Relaxed structures from a DFT study of a Si dangling bond (backed by one Ge, one O and one Si) near the interface of HfO2/SiO2 on Si0.75Ge0.25(001) strained to Si

They can include metastable forms and reference structures, such as a clean host or a free molecule. Learned potentials proposed many of the starting structures, and made any amorphous part.

A reaction's end (Ge22H5Hf33O130Si100, charge -1), relaxed in r2SCAN:
290
Lattice="10.8885 0 0 0 10.8885 0 1.0626 -0.3853 38.1647" pbc="T T T"
O 2.865 2.8 0.052
O 8.338 8.169 0.096
Si 4.071 3.898 0.214
Si 9.5 9.309 0.189
Si 1.623 1.781 0.33
Si 2.033 7.098 0.292
Si 4.105 9.419 0.264
Si 7.234 7.016 0.398
Si 7.53 1.837 0.487
Si 9.176 3.605 0.473
Ge 2.866 0.09 1.527
Si 0.28 8.187 1.479
Si 8.548 0.09 1.629
Si 5.707 2.819 1.596
Si 3.103 5.546 1.632
Ge 5.623 8.222 1.624
Ge 8.346 5.43 1.716
Ge 0.1 2.797 1.76
Si 4.33 1.417 2.923
Si 9.851 6.837 2.938
Ge 1.592 4.254 2.993
Si 1.555 9.564 2.957
Ge 7.056 9.655 2.964
Si 6.953 4.137 3.119
Si 4.37 6.846 3.102
Si 9.8 1.333 3.168
Ge 2.972 2.779 4.346
Ge 8.451 8.202 4.331
Si 5.651 0.09 4.362
Si 8.379 2.759 4.416
Si 0.237 5.564 4.42
Si 2.948 8.245 4.358
Si 0.297 -0.001 4.459
Si 5.692 5.517 4.502
Si 7.01 1.417 5.747
Si 1.604 6.904 5.745
Si 1.626 1.415 5.789
Si 4.3 4.148 5.773
Si 9.769 4.153 5.756
Si 7.09 6.88 5.801
Si 4.322 9.597 5.753
Si 9.78 9.567 5.765
Ge 8.398 0.058 7.123
Si 0.25 2.796 7.124
Ge 5.645 2.762 7.146
Ge 2.953 5.533 7.141
Si 5.715 8.25 7.131
Si 3.003 0.09 7.153
Si 8.439 5.515 7.156
Ge 0.216 8.193 7.162
Si 9.776 1.449 8.493
Si 1.59 4.154 8.526
Ge 7.031 4.168 8.544
Si 4.388 6.872 8.501
Ge 1.606 9.622 8.531
Si 4.322 1.413 8.59
Si 9.75 6.839 8.583
Si 7.046 9.595 8.551
Si 5.729 0.079 9.942
Si 11.071 0.087 9.873
Ge 8.388 2.743 9.948
Si 2.982 2.85 9.903
Si 5.66 5.519 9.942
Si 11.127 5.485 9.918
Ge 3.044 8.229 9.9
Si 8.386 8.224 9.919
Si 1.579 1.457 11.138
Si 1.642 6.848 11.223
Si 9.739 4.163 11.27
Si 7.016 6.883 11.278
Si 4.41 9.606 11.298
Si 9.714 9.64 11.259
Si 7.023 1.401 11.42
Si 4.344 4.16 11.377
Si 0.392 8.375 12.412
Ge 3.019 0.193 12.508
Ge 11.054 2.691 12.556
Ge 8.33 5.485 12.658
Si 2.959 5.57 12.68
Si 8.342 -0.025 12.773
Si 5.716 2.813 12.833
Ge 5.691 8.206 12.767
H 10.417 7.583 13.527
Si 1.703 9.664 13.824
Ge 1.543 4.133 13.888
Si 9.752 1.307 14.046
Si 4.316 1.395 14.105
Si 7.071 4.212 14.239
Si 4.193 6.921 14.173
Ge 7.064 9.538 14.357
Si 9.404 6.533 14.464
Si 2.617 2.53 15.218
Si 0.541 0.181 15.256
Si 3.257 8.793 15.32
Si 8.739 2.921 15.363
Si 10.892 5.102 15.374
Si 5.052 10.438 15.378
Si 5.752 5.805 15.503
O 1.549 1.389 15.715
Si 8.07 7.796 15.769
O 10.008 3.808 15.955
O 6.654 7.042 16.098
H 0.813 5.734 16.438
O 2.996 3.308 16.599
O 8.087 2.162 16.668
O 11.17 10.244 16.668
H 5.301 -0.047 16.794
O 2.441 8.636 16.784
O 5.045 5.26 16.876
O 8.757 8.065 17.25
Si 1.232 9.331 17.63
Si 2.537 3.335 18.139
Si 7.809 2.651 18.176
O 6.405 3.456 18.165
O 9.968 5.868 18.192
O 1.017 3.921 18.3
Si 5.25 4.576 18.305
O 11.168 8.215 18.331
Si 9.736 7.463 18.387
O 2.637 1.841 18.73
O 9.161 3.417 18.696
O 3.766 4.156 18.849
Si 10.44 4.44 18.821
O 1.9 10.203 18.833
O 7.463 1.397 19.116
O 5.888 5.536 19.46
Si 2.018 0.697 19.662
O 9.011 7.69 19.855
O 11.409 1.228 20.048
O 6.65 10.005 20.164
Si 7.513 0.483 20.423
O 10.664 4.7 20.399
O 9.1 0.186 20.666
O 2.88 0.523 21.022
Si 6.342 5.141 20.964
Si 10.371 0.983 21.231
O 7.787 4.495 21.263
Si 9.171 7.942 21.439
Hf 5.968 8.735 21.477
O 5.245 4.108 21.606
O 6.341 6.607 21.686
O 7.032 1.174 21.799
O 3.21 5.715 21.839
O 10.312 8.926 21.831
Hf 9.673 4.412 21.999
O 10.004 2.366 22.078
O 4.113 8.185 22.067
O 2.806 3.1 22.325
O 9.303 6.531 22.293
O 1.512 7.659 22.334
O 7.813 8.506 22.25
Si 3.847 4.319 22.353
O 11.063 0.251 22.508
Si 2.975 7.141 22.547
O 5.373 10.22 22.74
Hf 3.102 0.991 22.923
O 11.253 4.764 23.321
Hf 0.673 9.203 23.319
Hf 7.541 6.579 23.508
O 2.57 9.917 23.461
Hf 6.544 0.804 23.684
O 4.86 1.901 23.733
O 1.572 1.774 23.919
O 3.806 4.545 24.016
O 6.429 4.95 23.994
Hf 10.411 1.503 24.125
O 8.821 4.816 24.14
O 8.38 1.932 24.174
O 3.309 7.157 24.223
O 5.842 7.56 24.22
Hf 1.811 3.788 24.344
Hf 4.413 9.149 24.294
O 11.43 7.793 24.846
Hf 10.395 5.996 24.893
O 10.61 10.565 24.906
O 8.692 7.411 24.958
O 6.195 10.103 25.054
O 3.692 0.288 25.239
Hf 7.469 3.557 25.182
Hf 5.002 5.871 25.155
O 10.97 3.027 25.432
O 1.344 5.441 25.634
O 6.543 1.628 25.7
Hf 4.503 2.152 25.869
O 2.686 2.975 26.075
O 5.553 3.963 26.111
Hf 2.125 7.275 26.183
O 3.686 8.727 26.2
O 6.668 6.232 26.492
O 3.726 5.977 26.68
O 8.575 9.736 26.687
O 9.762 5.962 26.774
Hf 8.269 7.549 26.947
Hf 6.792 10.612 26.914
O 1.43 0.735 27.022
O 1.256 9.085 27.04
Hf 10.495 10.38 26.961
O 7.967 3.719 27.072
Hf 2.996 10.434 27.072
O 9.899 1.412 27.205
Hf 0.917 2.676 27.329
O 4.662 0.867 27.521
O 6.463 8.787 27.717
Hf 6.484 4.882 28.061
O 1.918 6.867 28.242
O 9.95 7.917 28.179
O 7.24 1.103 28.349
O 10.365 3.88 28.363
Hf 8.853 2.462 28.541
O 2.214 3.762 28.49
O 4.877 3.652 28.645
Hf 3.36 5.438 28.667
O 8 6.14 28.714
Hf 9.934 5.823 28.911
O 5.203 6.364 29.015
O 2.75 9.684 29.036
O 10.594 10.301 29.045
Hf 0.811 8.48 29.144
Hf 5.573 1.85 29.366
O 0.905 1.835 29.514
O 7.279 3.439 29.566
Hf 5.746 8.303 29.552
O 5.389 10.459 29.824
O 3.706 1.477 30.06
O 11.043 6.908 30.275
O 9.257 1.851 30.436
Hf 2.337 2.94 30.368
O 7.368 8.19 30.523
O 2.879 5.085 30.551
Hf 3.584 10.334 30.685
Hf 10.88 0.461 30.752
O 9.521 4.639 30.89
O 4.383 8.443 31.048
O 0.902 9.333 31.05
O 5.831 2.478 31.395
Hf 7.909 3.218 31.557
O 1.928 0.829 31.766
O 1.033 3.655 31.818
Si 10.556 4.476 32.112
Si 7.695 8.382 32.094
O 3.483 3.352 32.236
O 7.056 4.909 32.222
Hf 11.149 7.84 32.304
O 9.862 0.073 32.443
O 2.376 7.183 32.418
O 9.155 7.818 32.358
O 7.447 9.928 32.475
Hf 2.493 5.155 32.629
Si 4.817 2.574 32.674
O 7.783 1.68 32.786
O 11.216 5.784 32.78
O 6.481 7.568 32.904
O 3.195 9.812 32.859
O 4.249 1.088 33.039
Si 8.388 0.224 33.088
O 4.71 5.918 33.102
Hf 4.039 7.924 33.118
Si 2.734 0.451 33.154
O 9.728 3.565 33.208
Si 6.36 5.915 33.244
O 5.437 3.299 33.995
O 11.191 8.711 34.078
O 1.916 0.763 34.472
O 2.422 5.18 34.587
O 8.242 0.048 34.709
O 7.181 5.824 34.65
Si 9.964 3.421 34.873
O 3.399 7.594 34.969
O 11.495 2.871 35.19
O 8.769 2.495 35.404
O 9.629 4.906 35.403
O 9.253 7.465 35.375
O 3.478 2.542 35.46
Si 5.106 2.794 35.531
Si 10.749 8.138 35.517
Si 1.948 1.957 35.584
Si 8.484 6.057 35.61
Si 2.425 6.436 35.608
Si 7.791 1.228 35.721
O 6.178 1.555 35.668
O 11.805 6.967 35.874
O 10.822 9.228 36.744
O 5.451 3.808 36.759
O 1.863 1.281 37.049
O 2.848 5.878 37.072
O 7.878 5.997 37.11
O 8.129 0.774 37.219
H 5.82 9.605 37.219
H 10.734 3.646 37.314
O 4.063 7.929 37.938

A reaction's end (Ge22H5Hf33O130Si100, charge -1), relaxed in r2SCAN:
290
Lattice="10.8885 0 0 0 10.8885 0 1.0626 -0.3853 38.1647" pbc="T T T"
O 2.842 2.767 0.06
O 8.313 8.134 0.108
Si 4.046 3.865 0.225
Si 9.475 9.273 0.202
Si 1.595 1.75 0.329
Si 1.997 7.061 0.298
Si 4.068 9.389 0.279
Si 7.205 6.984 0.402
Si 7.5 1.803 0.491
Si 9.14 3.571 0.486
Ge 2.826 0.058 1.539
Si 0.242 8.142 1.499
Si 8.511 0.051 1.636
Si 5.673 2.776 1.608
Si 3.068 5.507 1.639
Ge 5.589 8.184 1.629
Ge 8.302 5.392 1.731
Ge 0.067 2.756 1.763
Si 4.292 1.377 2.938
Ge 1.558 4.211 2.998
Si 9.807 6.793 2.96
Si 1.519 9.525 2.969
Ge 7.019 9.614 2.973
Si 6.914 4.092 3.133
Si 4.336 6.807 3.108
Si 9.765 1.293 3.172
Si 5.611 0.044 4.372
Ge 2.931 2.736 4.36
Si 8.344 2.713 4.425
Si 0.201 5.511 4.428
Si 2.911 8.201 4.366
Ge 8.402 8.159 4.351
Si 0.256 -0.044 4.469
Si 5.649 5.473 4.513
Si 1.585 1.367 5.805
Si 6.973 1.369 5.754
Si 4.256 4.106 5.787
Si 9.733 4.099 5.772
Si 7.039 6.829 5.825
Si 1.566 6.856 5.75
Si 9.741 9.519 5.777
Si 4.284 9.551 5.766
Ge 8.353 0.003 7.138
Ge 5.611 2.72 7.147
Si 2.963 0.041 7.166
Si 0.203 2.738 7.154
Ge 2.9 5.482 7.161
Si 8.411 5.47 7.169
Ge 11.072 8.148 7.172
Si 5.652 8.195 7.163
Si 9.734 1.376 8.521
Si 1.535 4.106 8.549
Ge 7.001 4.122 8.542
Si 4.31 6.821 8.543
Ge 1.569 9.568 8.549
Si 4.286 1.373 8.586
Si 9.728 6.793 8.597
Si 7.008 9.529 8.561
Si 5.684 0.023 9.926
Si 11.032 0.011 9.907
Si 2.937 2.794 9.902
Si 5.629 5.472 9.939
Si 8.365 8.175 9.939
Ge 8.361 2.701 9.952
Si 11.093 5.444 9.961
Ge 2.951 8.163 9.963
Si 1.538 1.405 11.144
Si 4.293 4.126 11.349
Si 9.7 4.107 11.301
Si 6.995 6.816 11.287
Si 9.705 9.535 11.342
Si 4.369 9.556 11.283
Si 6.996 1.337 11.387
Si 1.554 6.799 11.351
Ge 2.942 0.095 12.5
Ge 11.068 2.68 12.582
Si 5.634 2.727 12.729
Si 2.957 5.512 12.732
Ge 8.342 5.474 12.714
Ge 5.696 8.186 12.732
Si 11.065 8.155 12.702
Si 8.334 -0.044 12.774
Si 1.64 9.575 13.871
Si 9.755 1.292 14.048
Ge 1.49 4.146 13.967
Si 4.269 1.335 14.053
Si 6.952 4.075 14.136
Si 9.801 6.769 14.116
Si 4.248 6.923 14.167
Ge 7.044 9.511 14.339
Si 2.617 2.518 15.203
H 1.774 7.031 15.179
Si 0.545 0.168 15.288
Si 8.641 2.9 15.299
Si 3.274 8.781 15.345
Si 5.84 5.752 15.425
Si 5.065 10.433 15.375
Si 10.905 5.212 15.518
Si 8.278 7.797 15.594
O 1.561 1.373 15.731
H 1.405 6.611 15.747
O 9.703 4.037 15.78
O 7.069 6.731 15.877
O 3.093 3.26 16.578
O 8.112 2.123 16.653
O 11.192 10.246 16.71
H 5.318 -0.004 16.776
O 5.12 5.401 16.858
O 2.558 8.757 16.865
O 8.9 8.042 17.116
Si 1.286 9.37 17.677
Si 7.86 2.69 18.14
Si 2.614 3.352 18.111
O 6.495 3.558 18.067
O 10.009 5.882 18.25
O 1.089 3.932 18.265
Si 5.319 4.648 18.258
Si 9.801 7.483 18.343
O 11.245 8.217 18.346
O 9.245 3.413 18.636
O 2.709 1.878 18.756
O 3.841 4.2 18.79
Si 10.515 4.443 18.805
O 1.898 10.255 18.896
O 7.444 1.499 19.137
O 5.934 5.58 19.446
Si 2.057 0.759 19.695
O 9.025 7.77 19.787
O 0.572 1.323 20.079
O 6.672 10.068 20.151
Si 7.537 0.545 20.414
O 10.734 4.653 20.393
O 9.134 0.256 20.611
Si 6.373 5.179 20.95
O 2.921 0.567 21.051
Si 10.392 1.038 21.226
O 7.818 4.528 21.243
Si 9.193 7.986 21.379
Hf 5.995 8.787 21.458
O 5.273 4.148 21.594
O 6.365 6.647 21.671
O 7.08 1.202 21.815
O 3.241 5.751 21.828
O 10.344 8.954 21.788
Hf 9.708 4.453 21.98
O 10.011 2.403 22.095
O 4.143 8.225 22.064
O 9.317 6.569 22.231
O 7.843 8.551 22.211
O 2.837 3.137 22.335
Si 3.879 4.357 22.349
O 1.541 7.693 22.318
O 11.057 0.28 22.502
Si 3.003 7.177 22.535
O 5.398 10.26 22.735
Hf 3.133 1.027 22.949
O 11.282 4.81 23.312
Hf 0.688 9.232 23.296
Hf 7.573 6.618 23.479
O 2.584 9.947 23.462
Hf 6.571 0.838 23.692
O 4.895 1.946 23.742
O 1.583 1.809 23.909
O 3.833 4.59 24.01
O 6.46 4.993 23.982
Hf 10.426 1.534 24.12
O 8.849 4.856 24.119
O 8.398 1.969 24.183
O 3.335 7.193 24.212
O 5.874 7.597 24.207
Hf 1.837 3.823 24.332
Hf 4.437 9.177 24.278
O 11.453 7.82 24.828
Hf 10.421 6.024 24.89
O 8.717 7.44 24.943
O 10.626 10.592 24.897
Hf 5.032 5.911 25.143
O 6.213 10.134 25.053
O 3.71 0.331 25.227
Hf 7.496 3.596 25.173
O 10.988 3.068 25.422
O 1.37 5.472 25.631
O 6.567 1.658 25.711
Hf 4.532 2.188 25.878
O 2.708 3.005 26.063
O 5.581 4.001 26.097
Hf 2.149 7.308 26.168
O 3.708 8.763 26.188
O 6.691 6.261 26.488
O 3.752 6.012 26.67
O 8.594 9.758 26.682
O 9.777 5.985 26.767
Hf 6.81 -0.253 26.913
Hf 8.289 7.574 26.936
Hf 10.514 10.408 26.948
O 1.447 0.765 27.009
O 1.274 9.11 27.03
O 7.988 3.746 27.068
Hf 3.014 10.464 27.061
O 9.916 1.44 27.193
Hf 0.932 2.705 27.312
O 4.682 0.882 27.517
O 6.482 8.808 27.715
Hf 6.501 4.904 28.051
O 1.938 6.894 28.232
O 9.966 7.936 28.176
O 7.259 1.121 28.352
O 10.382 3.903 28.359
Hf 8.869 2.484 28.535
O 2.23 3.781 28.479
O 4.894 3.66 28.619
Hf 3.371 5.461 28.651
O 8.014 6.16 28.709
Hf 9.946 5.844 28.906
O 5.215 6.378 29.008
O 2.763 9.71 29.027
O 10.61 10.323 29.034
Hf 0.825 8.5 29.135
Hf 5.589 1.869 29.361
O 0.915 1.856 29.506
Hf 5.755 8.318 29.544
O 7.29 3.456 29.561
O 5.402 10.475 29.822
O 3.719 1.496 30.053
O 11.059 6.925 30.27
O 9.27 1.87 30.43
Hf 2.348 2.958 30.357
O 2.895 5.101 30.539
O 7.372 8.193 30.521
Hf 10.891 0.479 30.742
Hf 3.598 10.352 30.678
O 9.527 4.655 30.889
O 4.392 8.458 31.044
O 0.909 9.349 31.045
O 5.84 2.494 31.394
Hf 7.919 3.231 31.551
O 1.937 0.842 31.757
O 1.043 3.674 31.807
Si 10.564 4.49 32.109
Si 7.7 8.391 32.091
O 3.489 3.366 32.227
O 7.061 4.919 32.219
Hf 11.153 7.856 32.299
O 9.87 0.081 32.432
O 2.38 7.199 32.414
O 9.16 7.828 32.354
O 7.452 9.939 32.463
Hf 2.5 5.17 32.616
Si 4.821 2.589 32.67
O 7.792 1.69 32.779
O 11.222 5.799 32.776
O 6.487 7.578 32.905
O 3.201 9.824 32.856
O 4.252 1.102 33.034
Si 8.396 0.233 33.076
Si 2.738 0.463 33.146
O 4.712 5.93 33.09
Hf 4.041 7.937 33.116
O 9.739 3.573 33.204
Si 6.362 5.924 33.239
O 5.431 3.309 33.999
O 11.183 8.714 34.084
O 1.911 0.768 34.46
O 2.429 5.178 34.575
O 7.173 5.825 34.649
O 8.248 0.05 34.698
Si 9.963 3.421 34.87
O 3.402 7.59 34.969
O 11.493 2.873 35.196
O 8.77 2.492 35.401
O 9.624 4.902 35.404
O 9.245 7.457 35.381
O 3.473 2.534 35.465
Si 5.101 2.787 35.53
Si 10.743 8.128 35.518
Si 1.942 1.952 35.582
Si 8.476 6.049 35.61
Si 2.425 6.428 35.6
Si 7.789 1.224 35.711
O 6.177 1.55 35.655
O 11.804 6.958 35.864
O 5.438 3.783 36.775
O 10.808 9.201 36.762
O 1.848 1.263 37.04
O 2.831 5.856 37.066
O 7.862 5.973 37.108
O 8.115 0.761 37.211
H 5.781 9.574 37.233
H 10.692 3.614 37.325
O 4.019 7.904 37.96

A reaction's end (Ge22H5Hf33O130Si100, charge -1), relaxed in r2SCAN:
290
Lattice="10.8885 0 0 0 10.8885 0 1.0626 -0.3853 38.1647" pbc="T T T"
O 2.846 2.78 0.053
O 8.313 8.145 0.102
Si 4.051 3.878 0.221
Si 9.475 9.284 0.202
Si 1.599 1.765 0.332
Si 1.999 7.079 0.297
Si 4.066 9.405 0.275
Si 7.206 6.995 0.404
Si 7.503 1.818 0.493
Si 9.143 3.587 0.484
Ge 2.831 0.073 1.543
Si 0.243 8.156 1.501
Si 8.515 0.066 1.634
Si 5.677 2.791 1.608
Si 3.078 5.528 1.628
Ge 5.587 8.199 1.622
Ge 8.307 5.407 1.733
Ge 0.073 2.778 1.762
Si 4.296 1.395 2.941
Ge 1.566 4.241 2.987
Si 9.808 6.809 2.965
Si 1.522 9.539 2.971
Ge 7.017 9.632 2.966
Si 6.918 4.107 3.134
Si 4.34 6.822 3.107
Si 9.771 1.31 3.169
Ge 2.934 2.767 4.349
Ge 8.398 8.181 4.347
Si 5.616 0.061 4.375
Si 8.351 2.728 4.425
Si 0.211 5.529 4.43
Si 2.917 8.214 4.368
Si 0.26 -0.026 4.467
Si 5.652 5.49 4.513
Si 1.592 1.398 5.787
Si 6.979 1.388 5.758
Si 4.266 4.121 5.788
Si 9.745 4.115 5.768
Si 7.042 6.848 5.821
Si 1.571 6.873 5.758
Si 9.739 9.539 5.771
Si 4.29 9.563 5.764
Ge 8.355 0.017 7.142
Si 2.972 0.081 7.132
Si 8.425 5.491 7.146
Si 0.21 2.747 7.157
Ge 5.63 2.747 7.152
Ge 2.917 5.505 7.16
Si 5.649 8.201 7.168
Ge 11.072 8.178 7.162
Si 9.729 1.393 8.532
Si 1.55 4.117 8.541
Ge 7.009 4.178 8.541
Ge 1.562 9.634 8.504
Si 4.302 1.381 8.572
Si 4.307 6.841 8.567
Si 9.729 6.816 8.581
Si 7.006 9.542 8.566
Si 5.682 0.031 9.94
Si 11.026 0.022 9.9
Ge 8.343 2.721 9.938
Si 2.951 2.785 9.884
Si 11.091 5.462 9.93
Ge 2.935 8.219 9.929
Si 8.369 8.187 9.945
Si 5.611 5.501 9.975
Si 1.561 1.393 11.128
Si 4.346 4.058 11.322
Si 9.708 4.123 11.271
Si 1.54 6.839 11.284
Si 6.99 6.845 11.303
Si 4.375 9.54 11.294
Si 7.01 1.337 11.404
Si 9.703 9.551 11.361
Si 3.589 6.122 12.096
Ge 2.96 0.099 12.506
Ge 11.048 2.651 12.521
Ge 8.348 5.478 12.683
Si 11.096 8.172 12.676
Si 8.361 -0.005 12.814
Si 5.661 2.709 12.759
Ge 5.736 8.235 12.788
H 2.445 4.899 13.362
Si 1.646 9.584 13.874
Ge 1.447 3.951 14.023
Si 4.286 1.325 14.075
Si 9.784 1.343 14.079
Si 6.971 4.112 14.135
Si 9.739 6.856 14.08
Si 4.267 6.958 14.202
Ge 7.079 9.571 14.398
Si 0.539 0.141 15.313
Si 2.631 2.419 15.286
Si 8.674 2.983 15.325
Si 10.854 5.214 15.283
Si 5.853 5.776 15.432
Si 3.276 8.783 15.359
Si 5.069 10.435 15.414
Si 8.262 7.847 15.634
O 1.623 1.254 15.848
O 9.723 4.141 15.876
O 7.082 6.749 15.905
H 0.746 5.832 16.377
O 3.101 3.233 16.619
O 8.127 2.195 16.659
O 11.132 10.182 16.704
H 5.271 -0.003 16.824
O 2.472 8.653 16.832
O 5.145 5.38 16.86
O 8.909 8.053 17.147
Si 1.257 9.343 17.672
Si 2.603 3.368 18.144
O 6.461 3.527 18.132
Si 7.849 2.693 18.166
O 1.067 3.946 18.237
O 10.025 5.883 18.211
Si 5.311 4.654 18.276
Si 9.793 7.478 18.376
O 11.23 8.222 18.412
O 9.224 3.426 18.675
O 2.702 1.917 18.829
O 3.817 4.247 18.802
Si 10.501 4.45 18.813
O 1.929 10.272 18.826
O 7.468 1.454 19.114
O 5.936 5.591 19.453
Si 2.047 0.741 19.694
O 9.004 7.725 19.812
O 11.434 1.267 20.062
O 6.66 10.046 20.152
Si 7.524 0.524 20.414
O 10.735 4.678 20.393
O 9.114 0.226 20.638
Si 6.376 5.174 20.955
O 2.893 0.521 21.056
Si 10.379 1.012 21.23
O 7.821 4.521 21.242
Si 9.189 7.97 21.4
Hf 5.991 8.77 21.469
O 5.274 4.14 21.59
O 6.369 6.637 21.684
O 7.053 1.2 21.8
O 3.236 5.734 21.831
O 10.349 8.937 21.781
Hf 9.709 4.441 21.985
O 10.015 2.392 22.082
O 4.14 8.207 22.062
O 7.842 8.543 22.227
O 2.843 3.116 22.327
Si 3.88 4.34 22.348
O 9.319 6.557 22.255
O 1.538 7.676 22.323
O 11.047 0.264 22.509
Si 3.001 7.16 22.539
O 5.389 10.248 22.737
Hf 3.131 1.007 22.949
O 11.281 4.792 23.311
Hf 0.685 9.216 23.3
Hf 7.571 6.606 23.495
O 2.579 9.928 23.468
Hf 6.567 0.827 23.687
O 4.891 1.932 23.741
O 1.582 1.794 23.905
O 3.833 4.572 24.009
O 6.458 4.978 23.983
Hf 10.425 1.52 24.125
O 8.848 4.839 24.123
O 8.397 1.954 24.172
O 3.335 7.178 24.215
O 5.871 7.585 24.213
Hf 1.837 3.807 24.334
Hf 4.434 9.165 24.286
O 11.451 7.807 24.831
Hf 10.42 6.01 24.893
O 8.719 7.43 24.95
O 10.625 10.579 24.901
Hf 5.028 5.895 25.146
O 6.212 10.124 25.051
O 3.708 0.316 25.224
Hf 7.493 3.581 25.174
O 10.99 3.053 25.423
O 1.37 5.458 25.629
O 6.568 1.647 25.705
Hf 4.531 2.175 25.876
O 2.708 2.991 26.063
O 5.578 3.987 26.097
Hf 2.148 7.295 26.173
O 3.707 8.75 26.192
O 6.69 6.249 26.486
O 3.75 5.999 26.671
O 8.592 9.749 26.684
O 9.781 5.975 26.77
Hf 6.808 -0.262 26.914
Hf 8.288 7.565 26.942
O 1.446 0.753 27.01
O 1.274 9.099 27.031
Hf 10.512 10.396 26.954
O 7.988 3.736 27.066
Hf 3.012 10.452 27.064
O 9.915 1.43 27.193
Hf 0.932 2.694 27.319
O 4.682 0.872 27.514
O 6.48 8.799 27.714
Hf 6.503 4.895 28.054
O 1.939 6.885 28.233
O 9.966 7.929 28.176
O 7.258 1.114 28.349
O 10.382 3.893 28.359
Hf 8.869 2.475 28.537
O 2.232 3.772 28.479
O 4.896 3.655 28.622
Hf 3.374 5.451 28.656
O 8.015 6.154 28.708
Hf 9.948 5.834 28.91
O 5.218 6.371 29.008
O 2.763 9.703 29.028
O 10.61 10.314 29.036
Hf 0.826 8.492 29.139
Hf 5.589 1.861 29.364
O 0.916 1.848 29.504
Hf 5.755 8.312 29.547
O 7.293 3.45 29.561
O 5.403 10.471 29.822
O 3.719 1.49 30.051
O 11.061 6.917 30.269
O 9.272 1.863 30.43
Hf 2.347 2.952 30.36
O 2.894 5.093 30.54
O 7.373 8.191 30.52
Hf 10.892 0.471 30.746
Hf 3.598 10.347 30.681
O 9.53 4.651 30.886
O 4.391 8.453 31.042
O 0.909 9.342 31.046
O 5.84 2.49 31.392
Hf 7.92 3.227 31.554
O 1.938 0.838 31.756
O 1.042 3.668 31.809
Si 10.564 4.486 32.109
Si 7.701 8.385 32.092
O 3.49 3.36 32.227
O 7.061 4.915 32.219
Hf 11.155 7.851 32.305
O 9.87 0.077 32.433
O 2.382 7.193 32.413
O 9.161 7.82 32.351
O 7.455 9.932 32.467
Hf 2.501 5.165 32.622
Si 4.823 2.583 32.67
O 7.791 1.684 32.775
O 11.223 5.794 32.776
O 6.487 7.573 32.903
O 3.2 9.819 32.854
O 4.254 1.095 33.028
Si 8.396 0.228 33.08
Si 2.739 0.459 33.147
O 4.712 5.925 33.091
Hf 4.042 7.932 33.119
O 9.735 3.57 33.201
Si 6.362 5.919 33.241
O 5.434 3.305 33.996
O 11.18 8.716 34.082
O 1.914 0.767 34.461
O 2.428 5.178 34.578
O 7.174 5.823 34.65
O 8.248 0.05 34.701
Si 9.963 3.421 34.87
O 3.4 7.591 34.965
O 11.493 2.871 35.19
O 8.766 2.495 35.395
O 9.626 4.905 35.398
O 9.244 7.46 35.377
O 3.475 2.535 35.458
Si 5.103 2.788 35.53
Si 10.741 8.132 35.519
Si 1.944 1.953 35.583
Si 8.477 6.051 35.612
Si 2.422 6.431 35.602
Si 7.789 1.226 35.714
O 6.176 1.549 35.654
O 11.8 6.959 35.857
O 5.443 3.789 36.767
O 10.81 9.207 36.759
O 1.853 1.27 37.042
O 2.83 5.867 37.067
O 7.868 5.976 37.109
O 8.118 0.77 37.213
H 5.778 9.593 37.229
H 10.693 3.629 37.322
O 4.01 7.927 37.949
